Relaxed surfaces of SiZr6Br8Cl4 (P-1)

Miller indices refer to the conventional cell with roughly a = 8.5 Å, b = 8.6 Å, c = 8.6 Å, alpha = 107.3°, beta = 107.3°, gamma = 107.3°. A slab's termination, or an adsorbate's site, needn't be the most stable one. Unless it was free, the lattice is the bulk crystal's, which may come from another functional.

A (001) slab (16 Br, 8 Cl, 2 Si and 12 Zr atoms), relaxed in r2SCAN:
38
Lattice="8.4874 0 0 -2.521 8.1843 0 0 0 29.2639" pbc="T T F"
Cl 1.895 5.195 7.412
Br 4.36 2.394 7.933
Zr 4.103 4.981 8.647
Br 4.35 7.662 8.601
Br 6.845 4.927 9.107
Cl 0.976 2.245 9.645
Zr 1.166 4.767 9.801
Br 0.937 7.6 10.285
Zr 3.396 2.358 10.454
Si 3.317 4.742 11.011
Zr 3.557 7.177 11.171
Br 6 1.93 11.366
Zr 5.752 4.743 11.69
Cl 5.99 7.271 11.902
Br 0.044 4.604 12.399
Br 2.61 1.867 13.208
Zr 3.061 4.618 13.443
Br 2.726 7.234 13.772
Cl 5.401 4.381 14.197
Cl 7.599 1.692 15.067
Br -0.735 7.023 15.492
Zr 1.452 1.455 15.821
Br 1.902 4.205 16.056
Br 4.469 1.469 16.865
Cl 4.489 6.986 17.362
Zr 7.248 1.329 17.574
Br 7 4.143 17.898
Zr -1.565 7.079 18.093
Si 1.196 1.331 18.253
Zr 1.117 3.715 18.81
Br 1.055 6.656 18.979
Zr 3.346 1.305 19.463
Cl 3.537 3.827 19.619
Br 6.155 1.145 20.157
Zr 0.41 1.091 20.616
Br 6.129 6.594 20.663
Br 0.153 3.678 21.331
Cl 2.618 0.877 21.852

A (010) slab (16 Br, 8 Cl, 2 Si and 12 Zr atoms), relaxed in r2SCAN:
38
Lattice="8.4874 0 0 2.4734 8.23 0 0 0 29.3294" pbc="T T F"
Br 6.794 4.909 7.503
Cl 3.482 3.339 8.192
Br 8.437 1.716 8.636
Zr 5.902 2.661 8.672
Br 5.087 0.029 9.268
Cl 4.29 6.672 9.823
Zr 6.559 5.592 10.116
Br 9.323 5.006 10.352
Zr 3.653 4.347 10.531
Si 5.859 3.33 10.973
Zr 8.237 2.579 11.245
Br 2.556 1.903 11.481
Zr 5.491 1.056 11.85
Cl 7.819 0.195 12.034
Br 6.843 6.719 12.63
Zr 6.046 4.101 13.277
Br 3.44 5.107 13.289
Cl 8.484 3.504 13.639
Br 5.188 1.806 14.392
Br 1.751 0.203 14.938
Cl 9.415 6.735 15.691
Br 5.971 5.131 16.04
Zr 3.366 6.138 16.052
Br 2.569 3.519 16.699
Cl 7.607 1.814 17.295
Zr 1.448 0.953 17.48
Br 4.383 0.106 17.849
Zr 9.662 7.66 18.085
Si 3.553 6.909 18.356
Zr 5.758 5.892 18.798
Br 8.576 5.233 18.978
Zr 2.853 4.646 19.214
Cl 5.122 3.566 19.507
Br 1.852 1.979 20.061
Br 6.989 0.292 20.694
Zr 3.51 7.578 20.657
Cl 5.93 6.9 21.137
Br 2.618 5.33 21.827

A (011) slab (24 Br, 12 Cl, 3 Si and 18 Zr atoms), relaxed in r2SCAN:
57
Lattice="8.4874 0 0 -0.0475 13.8164 0 0 0 31.3875" pbc="T T F"
Br 4.274 13.284 7.58
Cl 1.884 2.152 8.576
Cl 0.969 12.276 8.962
Zr 4.097 1.363 9.506
Zr 3.384 11.916 9.735
Br 6.847 1.013 9.88
Br 5.921 11.119 10.216
Zr 1.176 0.555 10.421
Br 4.387 3.624 10.925
Si 3.308 13.677 11.358
Br 2.555 10.033 11.669
Br 1.794 6.342 11.898
Zr 5.713 13.248 11.955
Br 0.942 2.655 12.307
Br 0.026 12.8 12.51
Zr 3.564 1.83 12.812
Cl 7.711 9.009 13.082
Zr 2.969 12.267 13.335
Cl 6.927 5.304 13.407
Cl 5.99 1.476 13.493
Zr 1.533 8.253 13.756
Cl 5.306 11.665 13.91
Zr 0.882 5.016 14.054
Br 4.362 7.863 14.39
Br 3.49 4.173 14.595
Zr 7.177 7.339 14.904
Br 2.719 0.482 15.024
Br 1.836 10.521 15.349
Si 0.972 6.827 15.694
Br 0.108 3.132 16.038
Br 7.712 13.171 16.364
Zr 3.255 6.315 16.484
Br 6.941 9.48 16.792
Br 6.069 5.79 16.998
Zr 1.062 8.637 17.334
Cl 5.126 1.988 17.478
Zr 0.412 5.4 17.632
Cl 4.442 12.177 17.895
Cl 3.504 8.349 17.98
Zr 7.463 1.386 18.052
Cl 2.721 4.645 18.305
Zr 6.867 11.823 18.575
Br 1.918 0.854 18.877
Br 1.002 10.999 19.081
Zr 4.718 0.405 19.433
Br 0.15 7.311 19.489
Br 7.876 3.621 19.719
Si 7.076 13.793 20.03
Br 6.044 10.029 20.463
Zr 0.768 13.098 20.967
Br 4.51 2.534 21.171
Br 3.584 12.641 21.508
Zr 7.048 1.738 21.653
Zr 6.335 12.291 21.882
Cl 0.975 1.377 22.426
Cl 0.06 11.502 22.811
Br 6.158 0.369 23.807
